Relaxed structures from a DFT study of Pt on Si's site at the Frank partial of interstitial type in Si (Fd-3m)

They can include metastable forms and reference structures, such as a clean host or a free molecule. Learned potentials proposed many of the starting structures, and made any amorphous part.

The defect in the dipole's cell (PtSi623), relaxed in r2SCAN:
624
Lattice="20.0514 -20.3168 -0.0005 20.2121 20.3168 -0.0013 0 0 15.3992" pbc="T T T"
Si 25.357 -12.394 0.018
Si 18.653 -9.759 0.017
Si 14.124 -9.155 0.004
Si 20.903 -9.009 0.036
Si 14.138 -6.765 0.042
Si 32.242 -3.959 0.017
Si 25.584 6.776 0.027
Si 18.801 9.023 0.039
Si 21.05 9.77 0.016
Si 14.337 12.398 0.029
Si 25.374 -10.051 0.054
Si 27.657 -9.523 0.097
Si 27.652 -7.141 0.11
Si 20.93 -6.656 0.073
Si 29.911 -6.557 0.12
Si 23.212 -5.966 0.091
Si 16.373 -5.893 0.065
Si 23.261 -3.59 0.124
Si 16.385 -3.514 0.114
Si 25.554 -2.883 0.147
Si 11.797 -2.81 0.119
Si 18.665 -2.735 0.122
Si 21.053 2.751 0.116
Si 27.976 2.83 0.087
Si 23.338 3.525 0.098
Si 16.456 3.605 0.134
Si 23.345 5.907 0.056
Si 16.499 5.981 0.097
Si 9.777 6.56 0.128
Si 18.779 6.671 0.074
Si 12.042 7.143 0.115
Si 12.039 9.526 0.098
Si 14.324 10.055 0.06
Si 29.923 -4.157 0.159
Si 25.603 -0.466 0.23
Si 18.717 -0.363 0.184
Si 20.996 0.379 0.178
Si 14.167 2.896 0.163
Si 9.755 4.163 0.174
Si 14.171 0.474 0.276
Si 11.908 -0.294 0.426
Si 27.888 0.333 0.37
Si 8.288 -1.337 1.477
Si 31.428 1.38 1.521
Si 6 -1.137 1.605
Si 33.717 1.159 1.619
Si 19.677 -19.144 1.739
Si 33.749 -1.104 1.74
Si 5.932 1.124 1.66
Si 3.819 1.954 1.746
Si 37.724 1.982 1.712
Si 22.07 18.352 1.74
Si 17.558 -15.996 1.841
Si 6.383 -4.769 1.842
Si 8.5 -3.633 1.841
Si 35.851 -1.947 1.767
Si 31.215 3.672 1.837
Si 33.339 4.771 1.809
Si 22.123 16.009 1.839
Si 19.919 19.162 1.763
Si 24.114 -16.065 1.872
Si 19.754 -15.207 1.857
Si 26.441 -13.255 1.943
Si 13.101 -13.215 1.857
Si 19.754 -12.874 1.898
Si 15.274 -12.228 1.886
Si 21.989 -12.146 1.919
Si 15.28 -9.87 1.923
Si 10.813 -9.569 1.891
Si 17.508 -9.014 1.944
Si 10.857 -7.191 1.889
Si 33.342 -4.762 1.94
Si 35.628 -4.247 1.888
Si 6.359 4.736 1.899
Si 28.872 7.186 1.861
Si 22.201 9.029 1.943
Si 28.903 9.574 1.878
Si 24.431 9.883 1.919
Si 17.701 12.165 1.92
Si 24.433 12.242 1.887
Si 19.939 12.884 1.901
Si 26.615 13.221 1.865
Si 19.929 15.215 1.861
Si 28.74 -10.443 2.026
Si 22.013 -9.81 1.958
Si 24.288 -9.183 1.981
Si 30.999 -7.493 2.033
Si 24.311 -6.818 2.014
Si 17.525 -6.652 1.984
Si 26.591 -6.202 2.038
Si 12.979 -6.028 1.97
Si 19.789 -5.878 2
Si 12.966 -3.592 2.034
Si 19.824 -3.513 2.039
Si 15.228 -2.733 2.046
Si 24.505 2.75 2.025
Si 19.894 3.531 2.037
Si 26.773 3.607 2.001
Si 19.925 5.895 2
Si 26.743 6.041 1.956
Si 13.11 6.207 2.043
Si 22.19 6.666 1.978
Si 15.391 6.827 2.019
Si 8.693 7.494 2.038
Si 15.412 9.19 1.988
Si 17.685 9.826 1.959
Si 10.954 10.443 2.026
Si 13.256 13.237 1.965
Si 26.632 -3.794 2.07
Si 28.908 -3.15 2.123
Si 22.116 -2.783 2.051
Si 22.162 -0.406 2.095
Si 17.573 0.424 2.114
Si 24.445 0.352 2.129
Si 17.603 2.8 2.06
Si 10.79 3.156 2.134
Si 13.071 3.8 2.079
Si 15.304 -0.338 2.172
Si 28.843 -0.709 2.396
Si 10.864 0.719 2.428
Si 8.807 -0.064 3.341
Si 30.874 0.07 3.344
Si 5.018 -1.928 3.551
Si 32.54 -1.586 3.649
Si 7.124 1.595 3.586
Si 34.653 1.941 3.6
Si 20.703 -18.345 3.68
Si 2.861 -1.159 3.657
Si 36.841 -1.145 3.693
Si 2.798 1.154 3.664
Si 36.8 1.168 3.668
Si 34.519 4.233 3.748
Si 18.924 18.353 3.701
Si 20.825 -16.004 3.779
Si 23.044 -15.268 3.799
Si 16.472 -15.223 3.771
Si 23.076 -12.953 3.841
Si 16.435 -12.902 3.81
Si 18.647 -12.097 3.827
Si 11.964 -10.236 3.811
Si 9.707 -6.539 3.804
Si 5.177 -4.218 3.758
Si 9.723 -4.148 3.79
Si 32.251 -3.876 3.842
Si 7.44 3.877 3.821
Si 29.977 4.172 3.779
Si 29.999 6.559 3.797
Si 32.137 7.713 3.787
Si 25.589 9.176 3.848
Si 27.753 10.237 3.807
Si 21.051 12.111 3.829
Si 27.789 12.605 3.792
Si 23.264 12.917 3.809
Si 23.221 15.24 3.769
Si 16.644 15.271 3.815
Si 18.859 16.01 3.787
Si 25.356 -12.396 3.868
Si 25.373 -10.052 3.904
Si 18.653 -9.756 3.867
Si 27.658 -9.523 3.947
Si 14.121 -9.163 3.851
Si 20.901 -9.009 3.886
Si 14.137 -6.77 3.889
Si 20.926 -6.657 3.923
Si 23.204 -5.97 3.941
Si 16.372 -5.896 3.912
Si 23.336 3.529 3.945
Si 23.343 5.91 3.905
Si 16.5 5.982 3.947
Si 18.781 6.672 3.923
Si 25.58 6.783 3.879
Si 18.801 9.025 3.887
Si 12.038 9.522 3.948
Si 21.052 9.769 3.866
Si 14.324 10.048 3.916
Si 14.34 12.389 3.889
Si 16.616 12.958 3.851
Si 27.655 -7.141 3.96
Si 29.919 -6.56 3.973
Si 29.938 -4.162 4.014
Si 23.25 -3.593 3.977
Si 16.386 -3.516 3.961
Si 25.536 -2.885 4.001
Si 11.796 -2.811 3.969
Si 18.666 -2.736 3.967
Si 18.723 -0.364 4.025
Si 21.004 0.379 4.014
Si 21.053 2.753 3.963
Si 27.91 2.828 3.953
Si 14.168 2.896 4.013
Si 16.457 3.605 3.983
Si 9.754 4.16 4.024
Si 9.775 6.557 3.978
Si 12.04 7.14 3.965
Si 25.535 -0.463 4.101
Si 14.171 0.474 4.123
Si 27.794 0.308 4.242
Si 11.907 -0.294 4.274
Si 8.282 -1.337 5.326
Si 31.377 1.354 5.326
Si 5.993 -1.137 5.455
Si 5.909 1.124 5.513
Si 33.661 1.16 5.512
Si 19.718 -19.146 5.622
Si 35.836 -1.942 5.619
Si 33.731 -1.1 5.582
Si 3.789 1.951 5.603
Si 37.784 1.985 5.614
Si 22.073 18.349 5.597
Si 19.926 19.16 5.625
Si 24.111 -16.069 5.722
Si 17.561 -15.99 5.692
Si 19.756 -15.203 5.708
Si 13.088 -13.205 5.717
Si 19.755 -12.872 5.749
Si 15.269 -12.227 5.738
Si 10.817 -9.579 5.738
Si 10.859 -7.198 5.735
Si 6.381 -4.773 5.693
Si 35.623 -4.242 5.735
Si 8.497 -3.633 5.691
Si 31.195 3.652 5.682
Si 6.356 4.734 5.748
Si 33.313 4.786 5.68
Si 28.85 7.211 5.733
Si 28.894 9.589 5.738
Si 24.432 12.243 5.739
Si 26.618 13.214 5.717
Si 19.935 15.215 5.715
Si 22.128 16.007 5.692
Si 26.438 -13.256 5.792
Si 21.989 -12.146 5.769
Si 15.276 -9.87 5.774
Si 22.012 -9.81 5.808
Si 24.287 -9.184 5.83
Si 17.505 -9.016 5.794
Si 17.521 -6.655 5.834
Si 12.98 -6.031 5.818
Si 33.33 -4.729 5.771
Si 26.73 6.044 5.812
Si 22.192 6.666 5.831
Si 22.202 9.03 5.795
Si 15.413 9.189 5.842
Si 17.688 9.819 5.814
Si 24.432 9.884 5.773
Si 17.706 12.155 5.778
Si 19.941 12.883 5.754
Si 13.251 13.26 5.807
Si 28.74 -10.445 5.875
Si 31.001 -7.499 5.883
Si 24.308 -6.821 5.863
Si 26.588 -6.205 5.887
Si 19.783 -5.881 5.851
Si 26.624 -3.798 5.917
Si 12.968 -3.594 5.882
Si 19.815 -3.517 5.89
Si 22.102 -2.787 5.903
Si 15.229 -2.735 5.894
Si 24.479 2.748 5.884
Si 17.604 2.8 5.909
Si 19.895 3.531 5.887
Si 26.74 3.606 5.872
Si 13.072 3.8 5.929
Si 19.925 5.897 5.852
Si 13.11 6.207 5.894
Si 15.392 6.825 5.872
Si 8.692 7.492 5.888
Si 10.955 10.439 5.875
Si 28.902 -3.155 5.968
Si 22.125 -0.41 5.952
Si 15.306 -0.339 6.018
Si 17.575 0.423 5.958
Si 24.389 0.351 5.992
Si 10.791 3.155 5.984
Si 28.815 -0.716 6.245
Si 10.868 0.718 6.276
Si 8.811 -0.063 7.184
Si 30.848 0.087 7.19
Si 5.018 -1.928 7.405
Si 7.13 1.596 7.424
Si 32.525 -1.563 7.504
Si 2.861 -1.159 7.515
Si 36.821 -1.135 7.548
Si 2.789 1.155 7.54
Si 36.763 1.179 7.53
Si 34.608 1.948 7.491
Si 20.691 -18.346 7.576
Si 20.827 -16.004 7.63
Si 23.045 -15.268 7.649
Si 16.471 -15.22 7.621
Si 5.176 -4.218 7.61
Si 9.725 -4.15 7.636
Si 29.973 4.166 7.63
Si 34.516 4.243 7.6
Si 30 6.555 7.648
Si 32.134 7.719 7.649
Si 27.79 12.605 7.649
Si 23.219 15.242 7.625
Si 18.856 16.016 7.635
Si 18.908 18.36 7.556
Si 23.076 -12.954 7.691
Si 16.434 -12.9 7.659
Si 25.355 -12.397 7.718
Si 18.647 -12.097 7.677
Si 11.962 -10.233 7.667
Si 18.652 -9.757 7.716
Si 14.121 -9.162 7.703
Si 20.899 -9.011 7.735
Si 14.136 -6.77 7.74
Si 9.709 -6.541 7.651
Si 32.249 -3.858 7.691
Si 7.441 3.879 7.669
Si 25.581 6.78 7.741
Si 18.801 9.025 7.743
Si 25.59 9.174 7.702
Si 21.052 9.77 7.719
Si 27.753 10.236 7.672
Si 21.051 12.112 7.683
Si 14.335 12.407 7.733
Si 23.264 12.919 7.662
Si 16.614 12.963 7.701
Si 16.643 15.277 7.661
Si 25.372 -10.053 7.753
Si 27.657 -9.525 7.796
Si 27.654 -7.143 7.808
Si 20.922 -6.66 7.773
Si 29.919 -6.563 7.818
Si 23.2 -5.974 7.791
Si 16.37 -5.897 7.763
Si 23.241 -3.599 7.826
Si 16.383 -3.517 7.812
Si 25.525 -2.894 7.848
Si 11.798 -2.812 7.817
Si 18.662 -2.737 7.819
Si 21.046 2.752 7.818
Si 27.899 2.824 7.811
Si 23.329 3.529 7.808
Si 16.458 3.603 7.833
Si 23.343 5.91 7.761
Si 16.501 5.979 7.797
Si 9.776 6.559 7.828
Si 18.781 6.672 7.776
Si 12.042 7.141 7.815
Si 12.04 9.523 7.798
Si 14.322 10.061 7.763
Si 29.936 -4.169 7.855
Si 25.501 -0.471 7.942
Si 18.708 -0.365 7.878
Si 20.981 0.379 7.87
Si 14.169 2.895 7.862
Si 9.755 4.162 7.874
Si 14.175 0.474 7.973
Si 11.911 -0.295 8.123
Si 27.749 0.298 8.077
Si 8.291 -1.337 9.173
Si 31.356 1.361 9.176
Si 6.004 -1.137 9.303
Si 33.715 -1.071 9.448
Si 5.936 1.124 9.358
Si 33.638 1.193 9.443
Si 3.825 1.955 9.447
Si 22.061 18.355 9.449
Si 19.642 -19.14 9.503
Si 17.559 -15.993 9.54
Si 6.384 -4.769 9.542
Si 8.501 -3.633 9.539
Si 35.818 -1.929 9.477
Si 37.68 1.983 9.513
Si 31.202 3.66 9.529
Si 33.326 4.784 9.537
Si 22.119 16.012 9.545
Si 19.91 19.166 9.479
Si 24.115 -16.063 9.572
Si 19.755 -15.208 9.557
Si 26.442 -13.252 9.642
Si 13.093 -13.205 9.574
Si 19.751 -12.875 9.599
Si 15.271 -12.226 9.589
Si 21.986 -12.149 9.619
Si 15.278 -9.869 9.625
Si 10.815 -9.572 9.59
Si 17.506 -9.015 9.645
Si 10.857 -7.193 9.586
Si 33.334 -4.709 9.619
Si 35.625 -4.233 9.581
Si 6.36 4.739 9.598
Si 28.871 7.183 9.604
Si 22.201 9.029 9.646
Si 28.903 9.571 9.598
Si 24.431 9.884 9.624
Si 17.7 12.169 9.635
Si 24.434 12.242 9.589
Si 19.937 12.888 9.605
Si 26.617 13.22 9.567
Si 19.924 15.221 9.569
Si 28.743 -10.439 9.726
Si 22.009 -9.814 9.658
Si 24.283 -9.19 9.68
Si 31.004 -7.491 9.731
Si 24.301 -6.83 9.712
Si 17.521 -6.654 9.685
Si 26.58 -6.217 9.734
Si 12.979 -6.029 9.669
Si 19.783 -5.882 9.701
Si 12.967 -3.592 9.732
Si 19.814 -3.518 9.741
Si 15.229 -2.734 9.745
Si 24.489 2.744 9.738
Si 19.893 3.529 9.741
Si 26.761 3.595 9.748
Si 19.924 5.894 9.703
Si 26.743 6.034 9.669
Si 13.11 6.208 9.743
Si 22.189 6.666 9.683
Si 15.392 6.826 9.718
Si 8.695 7.497 9.738
Si 15.412 9.191 9.686
Si 17.685 9.829 9.667
Si 10.958 10.445 9.725
Si 13.251 13.274 9.658
Si 26.608 -3.819 9.763
Si 28.881 -3.183 9.801
Si 22.101 -2.79 9.756
Si 22.111 -0.412 9.801
Si 24.369 0.349 9.835
Si 17.574 0.423 9.816
Si 17.602 2.799 9.762
Si 10.792 3.155 9.833
Si 13.072 3.8 9.778
Si 15.305 -0.338 9.871
Si 28.749 -0.765 10.04
Si 10.872 0.718 10.125
Si 8.816 -0.067 11.036
Si 30.765 0.019 10.972
Si 5.026 -1.928 11.249
Si 7.139 1.596 11.278
Si 20.731 -18.342 11.393
Si 32.519 -1.513 11.382
Si 2.871 -1.159 11.356
Si 36.807 -1.11 11.4
Si 2.819 1.154 11.369
Si 36.597 1.196 11.437
Si 34.535 4.219 11.447
Si 18.893 18.369 11.409
Si 20.831 -16.001 11.479
Si 23.048 -15.262 11.499
Si 16.48 -15.227 11.469
Si 16.433 -12.904 11.511
Si 23.08 -12.948 11.541
Si 18.644 -12.098 11.527
Si 11.967 -10.216 11.515
Si 9.709 -6.539 11.502
Si 5.178 -4.218 11.458
Si 9.725 -4.148 11.487
Si 7.443 3.879 11.519
Si 30.052 4.134 11.523
Si 30.045 6.536 11.521
Si 32.145 7.743 11.5
Si 27.751 10.242 11.516
Si 21.051 12.112 11.53
Si 27.789 12.609 11.495
Si 23.264 12.919 11.509
Si 23.221 15.241 11.47
Si 16.62 15.308 11.53
Si 18.842 16.025 11.49
Si 25.361 -12.39 11.568
Si 25.379 -10.045 11.603
Si 18.652 -9.758 11.567
Si 27.665 -9.513 11.647
Si 14.126 -9.152 11.553
Si 20.899 -9.012 11.586
Si 14.139 -6.764 11.591
Si 20.921 -6.663 11.624
Si 23.198 -5.98 11.641
Si 16.374 -5.893 11.614
Si 32.273 -3.833 11.553
Si 34.379 1.919 11.578
Si 23.344 5.907 11.61
Si 16.5 5.98 11.646
Si 18.779 6.671 11.625
Si 25.582 6.779 11.587
Si 18.801 9.023 11.59
Si 25.59 9.173 11.551
Si 12.039 9.525 11.648
Si 21.051 9.77 11.567
Si 14.324 10.056 11.608
Si 14.336 12.4 11.576
Si 16.607 12.985 11.559
Si 27.665 -7.127 11.659
Si 29.933 -6.545 11.667
Si 29.957 -4.141 11.7
Si 23.238 -3.608 11.679
Si 16.385 -3.514 11.663
Si 25.52 -2.91 11.698
Si 11.798 -2.811 11.668
Si 18.665 -2.735 11.671
Si 18.716 -0.364 11.734
Si 20.993 0.379 11.731
Si 21.049 2.751 11.67
Si 27.967 2.783 11.677
Si 14.168 2.895 11.713
Si 23.333 3.525 11.656
Si 16.456 3.604 11.684
Si 9.756 4.163 11.723
Si 9.777 6.56 11.677
Si 12.042 7.143 11.665
Si 25.466 -0.502 11.775
Si 14.173 0.474 11.825
Si 27.695 0.286 11.878
Si 11.911 -0.294 11.975
Si 30.341 1.352 12.905
Si 8.29 -1.337 13.025
Si 6.002 -1.136 13.153
Si 5.934 1.125 13.208
Si 19.715 -19.147 13.309
Si 35.75 -1.841 13.318
Pt 32.814 1.289 13.302
Si 3.822 1.955 13.295
Si 37.776 1.973 13.289
Si 22.079 18.348 13.29
Si 19.934 19.162 13.315
Si 24.115 -16.063 13.421
Si 17.569 -16.001 13.389
Si 19.759 -15.202 13.407
Si 13.114 -13.136 13.427
Si 19.757 -12.87 13.448
Si 15.291 -12.196 13.44
Si 10.815 -9.57 13.44
Si 10.858 -7.191 13.437
Si 6.383 -4.77 13.392
Si 35.585 -4.169 13.441
Si 8.5 -3.633 13.39
Si 33.644 -0.925 13.368
Si 31.418 3.534 13.356
Si 6.36 4.738 13.448
Si 33.389 4.88 13.361
Si 28.867 7.202 13.432
Si 28.9 9.583 13.438
Si 24.433 12.244 13.437
Si 26.617 13.22 13.416
Si 19.928 15.219 13.411
Si 22.125 16.007 13.39
Si 26.442 -13.253 13.492
Si 21.993 -12.141 13.468
Si 15.291 -9.847 13.476
Si 22.018 -9.804 13.507
Si 24.296 -9.173 13.53
Si 17.515 -9.003 13.495
Si 17.527 -6.645 13.536
Si 12.98 -6.027 13.519
Si 33.321 -4.742 13.469
Si 26.749 6.028 13.506
Si 22.189 6.666 13.53
Si 22.201 9.029 13.494
Si 15.412 9.191 13.536
Si 17.686 9.823 13.511
Si 24.43 9.885 13.471
Si 17.702 12.161 13.475
Si 19.937 12.887 13.451
Si 13.252 13.25 13.499
Si 28.741 -10.441 13.575
Si 30.999 -7.491 13.582
Si 24.323 -6.806 13.561
Si 26.609 -6.181 13.586
Si 19.788 -5.876 13.552
Si 26.662 -3.762 13.613
Si 12.967 -3.591 13.583
Si 19.819 -3.513 13.592
Si 28.959 -3.099 13.645
Si 22.107 -2.787 13.607
Si 15.229 -2.733 13.596
Si 24.501 2.739 13.581
Si 17.602 2.8 13.611
Si 19.893 3.53 13.59
Si 26.772 3.585 13.568
Si 13.071 3.8 13.629
Si 19.924 5.894 13.552
Si 13.11 6.208 13.593
Si 15.391 6.827 13.568
Si 8.694 7.496 13.587
Si 10.955 10.445 13.576
Si 22.139 -0.411 13.663
Si 15.305 -0.338 13.722
Si 24.411 0.342 13.702
Si 17.574 0.423 13.667
Si 10.791 3.156 13.683
Si 28.949 -0.593 13.858
Si 10.869 0.719 13.976
Si 8.814 -0.066 14.888
Si 31.152 0.162 14.884
Si 34.479 1.853 14.962
Si 5.025 -1.928 15.1
Si 7.136 1.596 15.129
Si 20.729 -18.343 15.238
Si 32.567 -1.702 15.238
Si 2.869 -1.159 15.206
Si 36.835 -1.131 15.235
Si 2.818 1.154 15.22
Si 36.683 1.175 15.157
Si 18.916 18.356 15.238
Si 20.83 -16.002 15.328
Si 23.047 -15.265 15.349
Si 16.466 -15.247 15.317
Si 5.178 -4.218 15.307
Si 9.725 -4.148 15.338
Si 30.08 4.12 15.261
Si 34.526 4.165 15.262
Si 30.039 6.523 15.323
Si 32.137 7.74 15.348
Si 27.788 12.61 15.345
Si 23.221 15.241 15.32
Si 16.628 15.299 15.346
Si 18.851 16.015 15.332
Si 23.078 -12.951 15.39
Si 16.431 -12.917 15.357
Si 18.644 -12.104 15.376
Si 11.962 -10.218 15.369
Si 9.708 -6.538 15.352
Si 7.442 3.879 15.37
Si 25.591 9.172 15.396
Si 27.75 10.243 15.361
Si 21.051 12.112 15.378
Si 23.264 12.919 15.359
Si 16.609 12.978 15.39
